Relaxed structures: P-3m1 NiTe2(0001) on R-3m GeSb2Te4(0001)

4 cells of NiTe2(0001) on 3 of GeSb2Te4(0001), with [2-1-10] along [10-10]; the film is strained by −4.2% and −4.2% in the plane and +6.8% along its normal. The learned potential PET-MAD placed the film on the substrate, for up to three pairs of terminations. DFT then relaxed up to 6 Å on each side of the interface, with the rest of the substrate held and the rest of the film rigid, and the same atoms of each slab alone.

The interface (6 Ge, 12 Ni, 12 Sb and 48 Te atoms), relaxed in r2SCAN+rVV10:
78
Lattice="0 7.3783 0 -6.3898 -3.6891 0 0 0 56" pbc="T T F"
Te -6.388 -1.229 7.006
Te -2.128 -1.229 7.006
Te -4.258 2.46 7.006
Sb -6.384 1.232 8.706
Sb -2.124 1.232 8.706
Sb -4.254 4.921 8.706
Te -6.388 -3.687 10.716
Te -4.258 0.002 10.716
Te -2.129 3.691 10.716
Ge -2.13 -1.23 12.372
Ge -4.26 2.459 12.372
Ge 0 2.459 12.372
Te -4.26 -2.459 14.061
Te -2.13 1.23 14.061
Te 0 4.919 14.061
Sb -4.26 0 16.07
Sb 0 0 16.07
Sb -2.13 3.689 16.07
Te -2.13 -1.23 17.77
Te -4.26 2.459 17.77
Te 0 2.459 17.77
Te -4.26 -2.459 20.725
Te -2.13 1.23 20.725
Te 0 4.919 20.725
Sb -4.26 0 22.425
Sb 0 0 22.425
Sb -2.13 3.689 22.425
Te -2.13 -1.23 24.433
Te -4.26 2.459 24.433
Te 0 2.459 24.433
Ge -4.26 -2.459 26.122
Ge -2.13 1.23 26.122
Ge 0 4.919 26.122
Te -4.248 0.013 27.79
Te -6.388 3.673 27.79
Te -2.148 3.696 27.79
Sb -2.13 -1.229 29.807
Sb -4.263 2.46 29.802
Sb -0.003 2.462 29.773
Te -4.299 -2.429 31.495
Te -2.091 1.246 31.496
Te -0.01 4.879 31.5
Te -3.251 0.702 34.909
Te -0.021 2.561 34.873
Te -3.179 4.393 34.911
Te -0.026 6.29 34.9
Ni -4.288 -1.151 36.293
Ni -1.106 0.736 36.29
Ni -4.287 2.566 36.298
Ni -1.058 4.413 36.292
Te -2.151 -1.129 37.645
Te -5.367 -2.978 37.661
Te -5.331 0.707 37.662
Te -2.154 2.579 37.656
Te -6.366 -1.044 40.512
Te -3.171 0.8 40.512
Te -6.366 2.645 40.512
Te -3.171 4.49 40.512
Ni -4.236 -1.043 41.91
Ni -1.041 0.801 41.91
Ni -4.236 2.646 41.91
Ni -1.041 4.491 41.91
Te -5.301 -2.888 43.306
Te -2.106 -1.043 43.306
Te -5.301 0.801 43.306
Te -2.106 2.646 43.306
Te -6.369 -1.046 46.176
Te -3.174 0.798 46.176
Te -6.369 2.643 46.176
Te -3.174 4.488 46.176
Ni -4.238 -1.047 47.556
Ni -1.043 0.798 47.556
Ni -4.238 2.642 47.556
Ni -1.043 4.487 47.556
Te -5.303 -2.89 48.984
Te -2.108 -1.046 48.984
Te -5.303 0.799 48.984
Te -2.108 2.644 48.984

The strained slab of P-3m1 NiTe2(0001) alone (12 Ni and 24 Te atoms), relaxed in r2SCAN+rVV10:
36
Lattice="0 7.3783 0 -6.3898 -3.6891 0 0 0 28" pbc="T T F"
Te -3.222 0.717 6.964
Te -0.027 2.561 6.964
Te -3.222 4.406 6.964
Te -0.027 6.25 6.964
Ni -4.288 -1.131 8.37
Ni -1.093 0.714 8.37
Ni -4.288 2.558 8.37
Ni -1.093 4.403 8.37
Te -5.356 -2.98 9.735
Te -2.161 -1.135 9.735
Te -5.356 0.709 9.735
Te -2.161 2.554 9.735
Te -3.211 0.734 12.604
Te -0.016 2.579 12.604
Te -3.211 4.423 12.604
Te -0.016 6.268 12.604
Ni -4.276 -1.109 14.002
Ni -1.081 0.735 14.002
Ni -4.276 2.58 14.002
Ni -1.081 4.424 14.002
Te -5.341 -2.954 15.399
Te -2.146 -1.109 15.399
Te -5.341 0.735 15.399
Te -2.146 2.58 15.399
Te -3.214 0.732 18.269
Te -0.019 2.577 18.269
Te -3.214 4.421 18.269
Te -0.019 6.266 18.269
Ni -4.278 -1.113 19.649
Ni -1.083 0.732 19.649
Ni -4.278 2.576 19.649
Ni -1.083 4.421 19.649
Te -5.343 -2.956 21.076
Te -2.148 -1.112 21.076
Te -5.343 0.733 21.076
Te -2.148 2.577 21.076
